Relaxed structures from a DFT study of cyclo[CH(CH3)CH2CH2CH2CH2CH2] adsorbed on Mo(110)

They can include metastable forms and reference structures, such as a clean host or a free molecule. Learned potentials proposed many of the starting structures, and made any amorphous part.

A slab (C7H14Mo64), relaxed in rev-vdW-DF2 with the first 32 atoms held:
85
Lattice="10.9074 0 0 -3.6358 10.2836 0 0 0 25" pbc="T T F"
Mo 0 0 6
Mo 2.727 0 6
Mo 5.454 0 6
Mo 8.181 0 6
Mo -0.909 2.571 6
Mo 1.818 2.571 6
Mo 4.545 2.571 6
Mo 7.272 2.571 6
Mo -1.818 5.142 6
Mo 0.909 5.142 6
Mo 3.636 5.142 6
Mo 6.363 5.142 6
Mo -2.727 7.713 6
Mo 0 7.713 6
Mo 2.727 7.713 6
Mo 5.454 7.713 6
Mo 0.909 1.285 8.226
Mo 3.636 1.285 8.226
Mo 6.363 1.285 8.226
Mo 9.089 1.285 8.226
Mo 0 3.856 8.226
Mo 2.727 3.856 8.226
Mo 5.454 3.856 8.226
Mo 8.181 3.856 8.226
Mo -0.909 6.427 8.226
Mo 1.818 6.427 8.226
Mo 4.545 6.427 8.226
Mo 7.272 6.427 8.226
Mo -1.818 8.998 8.226
Mo 0.909 8.998 8.226
Mo 3.636 8.998 8.226
Mo 6.363 8.998 8.226
Mo 0.002 0.002 10.468
Mo 5.455 -0.001 10.46
Mo 8.181 0.002 10.466
Mo -0.909 2.571 10.465
Mo 1.817 2.571 10.466
Mo 4.547 2.571 10.461
Mo 7.271 2.571 10.46
Mo -1.816 5.141 10.461
Mo 0.909 5.142 10.464
Mo 3.635 5.14 10.466
Mo 6.364 5.141 10.463
Mo -2.726 7.712 10.463
Mo 0 7.713 10.46
Mo 2.725 7.712 10.465
Mo 5.454 7.713 10.47
Mo -0.908 10.282 10.461
Mo 0.915 1.279 12.607
Mo 3.653 1.272 12.584
Mo 6.364 1.284 12.605
Mo 9.078 1.282 12.594
Mo -0.015 3.87 12.605
Mo 2.731 3.853 12.606
Mo 5.468 3.856 12.594
Mo 8.175 3.855 12.6
Mo -0.91 6.435 12.599
Mo 1.818 6.441 12.593
Mo 4.548 6.432 12.601
Mo 7.273 6.427 12.601
Mo -1.814 8.987 12.595
Mo 0.91 8.998 12.605
Mo 3.635 9 12.603
Mo 6.361 8.994 12.605
H 2.64 3.642 14.821
H 1.085 1.554 14.872
H 0.074 3.94 15.013
H 3.353 1.53 15.835
H 4.896 3.564 15.879
C 1.186 1.567 15.992
C 2.719 3.601 15.952
H 4.199 5.2 16
C 0.2 3.877 16.126
H 1.662 5.485 16.111
H 9.984 2.021 16.212
H 1.096 0.514 16.301
C 2.565 2.126 16.331
C 4.084 4.156 16.333
C 0.049 2.418 16.548
H -0.612 4.499 16.535
C 1.567 4.451 16.489
H 2.738 2.027 17.42
H 4.215 4.129 17.428
H 1.657 4.507 17.591
H 0.056 2.356 17.652

A slab (C7H14Mo64), relaxed in rev-vdW-DF2 with the first 32 atoms held:
85
Lattice="10.9074 0 0 -3.6358 10.2836 0 0 0 25" pbc="T T F"
Mo 0 0 6
Mo 2.727 0 6
Mo 5.454 0 6
Mo 8.181 0 6
Mo -0.909 2.571 6
Mo 1.818 2.571 6
Mo 4.545 2.571 6
Mo 7.272 2.571 6
Mo -1.818 5.142 6
Mo 0.909 5.142 6
Mo 3.636 5.142 6
Mo 6.363 5.142 6
Mo -2.727 7.713 6
Mo 0 7.713 6
Mo 2.727 7.713 6
Mo 5.454 7.713 6
Mo 0.909 1.285 8.226
Mo 3.636 1.285 8.226
Mo 6.363 1.285 8.226
Mo 9.089 1.285 8.226
Mo 0 3.856 8.226
Mo 2.727 3.856 8.226
Mo 5.454 3.856 8.226
Mo 8.181 3.856 8.226
Mo -0.909 6.427 8.226
Mo 1.818 6.427 8.226
Mo 4.545 6.427 8.226
Mo 7.272 6.427 8.226
Mo -1.818 8.998 8.226
Mo 0.909 8.998 8.226
Mo 3.636 8.998 8.226
Mo 6.363 8.998 8.226
Mo 0 0.001 10.461
Mo 8.181 0 10.461
Mo -0.908 2.57 10.461
Mo 1.818 2.571 10.461
Mo 4.545 2.571 10.469
Mo 7.274 2.572 10.467
Mo -1.819 5.141 10.463
Mo 0.907 5.143 10.46
Mo 3.635 5.142 10.461
Mo 6.363 5.144 10.467
Mo -2.726 7.712 10.467
Mo 0 7.713 10.463
Mo 2.728 7.712 10.46
Mo 5.453 7.712 10.46
Mo -0.911 10.282 10.468
Mo 1.817 10.281 10.467
Mo 0.906 1.294 12.598
Mo 3.638 1.29 12.604
Mo 6.364 1.284 12.604
Mo 9.089 1.284 12.605
Mo 0.003 3.844 12.595
Mo 8.18 3.841 12.591
Mo 2.726 3.857 12.6
Mo 5.45 3.852 12.604
Mo -0.895 6.416 12.603
Mo 1.829 6.428 12.595
Mo 4.534 6.427 12.597
Mo 7.259 6.431 12.608
Mo -1.825 9.008 12.609
Mo 0.922 9.002 12.592
Mo 3.636 8.999 12.605
Mo 6.35 9.008 12.588
H -0.874 6.341 14.853
H 7.473 6.609 14.883
H -1.873 8.71 14.913
H 0.208 4.415 15.987
H 8.587 4.713 15.998
H 1.268 5.844 16.014
C -0.859 6.313 15.987
C 7.528 6.609 16.007
C -1.877 8.637 16.035
H 0.246 8.176 16.054
H 6.86 8.673 16.065
H 6.57 6.182 16.34
C 0.316 5.435 16.389
C 8.704 5.728 16.419
H -1.753 9.672 16.39
C -0.698 7.761 16.451
C 7.685 8.057 16.462
H 0.382 5.364 17.487
H 8.708 5.615 17.521
H -0.609 7.768 17.554
H 7.609 8.098 17.565

A slab (C7H14Mo64), relaxed in rev-vdW-DF2 with the first 32 atoms held:
85
Lattice="10.9074 0 0 -3.6358 10.2836 0 0 0 25" pbc="T T F"
Mo 0 0 6
Mo 2.727 0 6
Mo 5.454 0 6
Mo 8.181 0 6
Mo -0.909 2.571 6
Mo 1.818 2.571 6
Mo 4.545 2.571 6
Mo 7.272 2.571 6
Mo -1.818 5.142 6
Mo 0.909 5.142 6
Mo 3.636 5.142 6
Mo 6.363 5.142 6
Mo -2.727 7.713 6
Mo 0 7.713 6
Mo 2.727 7.713 6
Mo 5.454 7.713 6
Mo 0.909 1.285 8.226
Mo 3.636 1.285 8.226
Mo 6.363 1.285 8.226
Mo 9.089 1.285 8.226
Mo 0 3.856 8.226
Mo 2.727 3.856 8.226
Mo 5.454 3.856 8.226
Mo 8.181 3.856 8.226
Mo -0.909 6.427 8.226
Mo 1.818 6.427 8.226
Mo 4.545 6.427 8.226
Mo 7.272 6.427 8.226
Mo -1.818 8.998 8.226
Mo 0.909 8.998 8.226
Mo 3.636 8.998 8.226
Mo 6.363 8.998 8.226
Mo 2.727 0 10.46
Mo 5.454 0.003 10.466
Mo 8.182 0.002 10.466
Mo -0.909 2.572 10.467
Mo 1.819 2.571 10.461
Mo 4.543 2.571 10.46
Mo 7.271 2.571 10.463
Mo -1.819 5.142 10.464
Mo 0.908 5.139 10.468
Mo 3.637 5.142 10.462
Mo 6.364 5.141 10.46
Mo -2.728 7.714 10.46
Mo -0.002 7.711 10.466
Mo 2.727 7.713 10.47
Mo 5.455 7.712 10.462
Mo -3.636 10.283 10.461
Mo 0.924 1.275 12.586
Mo 3.636 1.284 12.605
Mo 6.349 1.28 12.591
Mo 9.096 1.281 12.607
Mo 0.01 3.853 12.608
Mo 2.737 3.857 12.597
Mo 5.443 3.855 12.597
Mo 8.162 3.867 12.602
Mo -0.91 6.441 12.593
Mo 1.821 6.431 12.604
Mo 4.546 6.426 12.601
Mo 7.269 6.436 12.598
Mo -1.817 8.998 12.605
Mo 0.907 8.999 12.604
Mo 3.633 8.994 12.602
Mo 6.367 8.987 12.596
H 9.2 1.497 14.833
H -0.25 3.645 14.88
H 8.066 3.825 14.952
H 0.492 1.533 15.916
C 9.233 1.454 15.966
C -0.258 3.571 16.003
H 6.347 9.693 15.953
H 4.572 9.817 16.02
H 7.103 1.837 16.057
C 8.141 3.745 16.07
H -1.387 5.419 16.15
H 0.698 4.009 16.328
C -0.344 2.093 16.373
H 7.276 4.316 16.445
C 5.51 10.274 16.372
C 8.037 2.272 16.455
C -1.45 4.378 16.509
H -0.23 1.988 17.47
H 5.546 10.18 17.47
H 7.982 2.187 17.557
H -1.417 4.418 17.614

A slab (C7H14Mo64), relaxed in rev-vdW-DF2 with the first 32 atoms held:
85
Lattice="10.9074 0 0 -3.6358 10.2836 0 0 0 25" pbc="T T F"
Mo 0 0 6
Mo 2.727 0 6
Mo 5.454 0 6
Mo 8.181 0 6
Mo -0.909 2.571 6
Mo 1.818 2.571 6
Mo 4.545 2.571 6
Mo 7.272 2.571 6
Mo -1.818 5.142 6
Mo 0.909 5.142 6
Mo 3.636 5.142 6
Mo 6.363 5.142 6
Mo -2.727 7.713 6
Mo 0 7.713 6
Mo 2.727 7.713 6
Mo 5.454 7.713 6
Mo 0.909 1.285 8.226
Mo 3.636 1.285 8.226
Mo 6.363 1.285 8.226
Mo 9.089 1.285 8.226
Mo 0 3.856 8.226
Mo 2.727 3.856 8.226
Mo 5.454 3.856 8.226
Mo 8.181 3.856 8.226
Mo -0.909 6.427 8.226
Mo 1.818 6.427 8.226
Mo 4.545 6.427 8.226
Mo 7.272 6.427 8.226
Mo -1.818 8.998 8.226
Mo 0.909 8.998 8.226
Mo 3.636 8.998 8.226
Mo 6.363 8.998 8.226
Mo 2.727 -0.001 10.46
Mo 5.454 0.002 10.465
Mo 8.182 0.001 10.466
Mo -0.91 2.572 10.466
Mo 1.819 2.57 10.461
Mo 4.544 2.571 10.46
Mo 7.271 2.571 10.463
Mo -1.819 5.142 10.465
Mo 0.908 5.138 10.469
Mo 3.637 5.141 10.463
Mo 6.364 5.14 10.461
Mo -2.727 7.713 10.46
Mo -0.002 7.711 10.466
Mo 2.727 7.713 10.47
Mo 5.455 7.711 10.463
Mo -3.636 10.282 10.461
Mo 0.925 1.273 12.585
Mo 3.636 1.284 12.605
Mo 6.348 1.28 12.592
Mo 9.093 1.28 12.605
Mo 0.008 3.851 12.608
Mo 2.738 3.856 12.596
Mo 5.445 3.854 12.598
Mo 8.163 3.867 12.605
Mo -0.91 6.438 12.595
Mo 1.82 6.429 12.605
Mo 4.545 6.425 12.6
Mo 7.27 6.434 12.599
Mo -1.817 8.997 12.605
Mo 0.906 8.998 12.603
Mo 3.632 8.993 12.6
Mo 6.368 8.985 12.595
H 9.195 1.435 14.814
H -0.184 3.542 14.903
H 8.137 3.792 14.996
H 0.496 1.381 15.874
C 9.237 1.365 15.946
H 6.291 9.584 15.877
C -0.192 3.439 16.023
H 4.52 9.757 15.962
H 7.12 1.806 16.06
C 8.213 3.684 16.11
H -1.265 5.313 16.233
C 5.474 10.179 16.317
C -0.319 1.954 16.355
H 0.778 3.839 16.357
C 8.068 2.206 16.462
H 7.368 4.269 16.506
C -1.357 4.264 16.56
H -0.196 1.815 17.447
H 5.516 10.056 17.412
H 8.016 2.095 17.562
H -1.318 4.27 17.666

A slab (C7H14Mo64), relaxed in rev-vdW-DF2 with the first 32 atoms held:
85
Lattice="10.9074 0 0 -3.6358 10.2836 0 0 0 25" pbc="T T F"
Mo 0 0 6
Mo 2.727 0 6
Mo 5.454 0 6
Mo 8.181 0 6
Mo -0.909 2.571 6
Mo 1.818 2.571 6
Mo 4.545 2.571 6
Mo 7.272 2.571 6
Mo -1.818 5.142 6
Mo 0.909 5.142 6
Mo 3.636 5.142 6
Mo 6.363 5.142 6
Mo -2.727 7.713 6
Mo 0 7.713 6
Mo 2.727 7.713 6
Mo 5.454 7.713 6
Mo 0.909 1.285 8.226
Mo 3.636 1.285 8.226
Mo 6.363 1.285 8.226
Mo 9.089 1.285 8.226
Mo 0 3.856 8.226
Mo 2.727 3.856 8.226
Mo 5.454 3.856 8.226
Mo 8.181 3.856 8.226
Mo -0.909 6.427 8.226
Mo 1.818 6.427 8.226
Mo 4.545 6.427 8.226
Mo 7.272 6.427 8.226
Mo -1.818 8.998 8.226
Mo 0.909 8.998 8.226
Mo 3.636 8.998 8.226
Mo 6.363 8.998 8.226
Mo 0.001 -0.001 10.461
Mo 2.726 -0.001 10.461
Mo 5.454 -0.001 10.467
Mo 8.181 0.001 10.464
Mo 1.818 2.571 10.461
Mo 4.545 2.572 10.46
Mo 7.269 2.569 10.468
Mo 9.998 2.569 10.467
Mo -1.818 5.142 10.469
Mo 0.911 5.143 10.467
Mo 3.637 5.141 10.46
Mo 6.362 5.142 10.462
Mo -2.728 7.713 10.461
Mo 0.001 7.715 10.468
Mo 2.726 7.712 10.463
Mo 5.452 7.714 10.46
Mo 0.909 1.286 12.605
Mo 3.622 1.294 12.587
Mo 6.355 1.295 12.609
Mo 9.102 1.29 12.592
Mo 0.001 3.855 12.604
Mo 2.726 3.855 12.605
Mo 5.451 3.866 12.597
Mo 8.182 3.861 12.604
Mo -0.913 6.423 12.603
Mo 1.818 6.412 12.591
Mo 4.547 6.416 12.595
Mo 7.271 6.427 12.6
Mo -1.828 8.997 12.597
Mo 0.896 9.001 12.608
Mo 3.65 8.989 12.604
Mo 6.375 8.999 12.595
H 6.221 1.027 14.902
H 3.696 8.986 14.856
H 1.131 9.131 14.893
H 8.37 0.598 16.034
C 6.229 0.959 16.024
H 4.871 7.121 16.006
H 2.333 7.301 16.023
H 5.864 8.598 16.007
C 3.718 8.968 15.989
C 1.187 9.146 16.017
H 4.059 0.894 16.061
C 7.449 0.143 16.44
H 6.305 2.001 16.372
C 4.935 8.15 16.394
C 2.404 8.325 16.434
H 0.25 8.678 16.356
C 4.912 0.32 16.46
H 7.543 0.164 17.543
H 5.012 8.097 17.492
H 2.417 8.224 17.536
H 4.838 0.367 17.563
